Relaxed surfaces of NaS3Pt2 (R-3m)

Miller indices refer to the conventional cell with roughly a = 7.0 Å, c = 15.9 Å. A slab's termination, or an adsorbate's site, needn't be the most stable one. Unless it was free, the lattice is the bulk crystal's, which may come from another functional.

A (0001) slab (4 Na, 8 Pt and 12 S atoms), relaxed in r2SCAN+rVV10:
24
Lattice="7.0324 0 0 -3.5162 6.0903 0 0 0 25.0737" pbc="T T F"
Na 0 0 7.672
S 3.516 0.053 8.499
S 1.804 3.019 8.499
S 5.229 3.019 8.499
Pt 1.783 1.029 9.724
Pt 5.25 1.029 9.724
Pt 3.516 4.032 9.724
Pt 0 4.06 9.666
S 0 2.007 10.89
S -1.778 5.087 10.89
S 1.778 5.087 10.89
Na 3.516 2.03 12.077
Na 0 4.06 12.997
S 1.738 1.003 14.183
S 5.295 1.003 14.183
S 3.516 4.084 14.183
Pt 0 2.058 15.349
Pt -1.734 5.061 15.349
Pt 1.734 5.061 15.349
Pt 3.516 2.03 15.408
S -1.713 3.071 16.575
S 1.713 3.071 16.575
S 0 6.038 16.575
Na 0 0 17.401
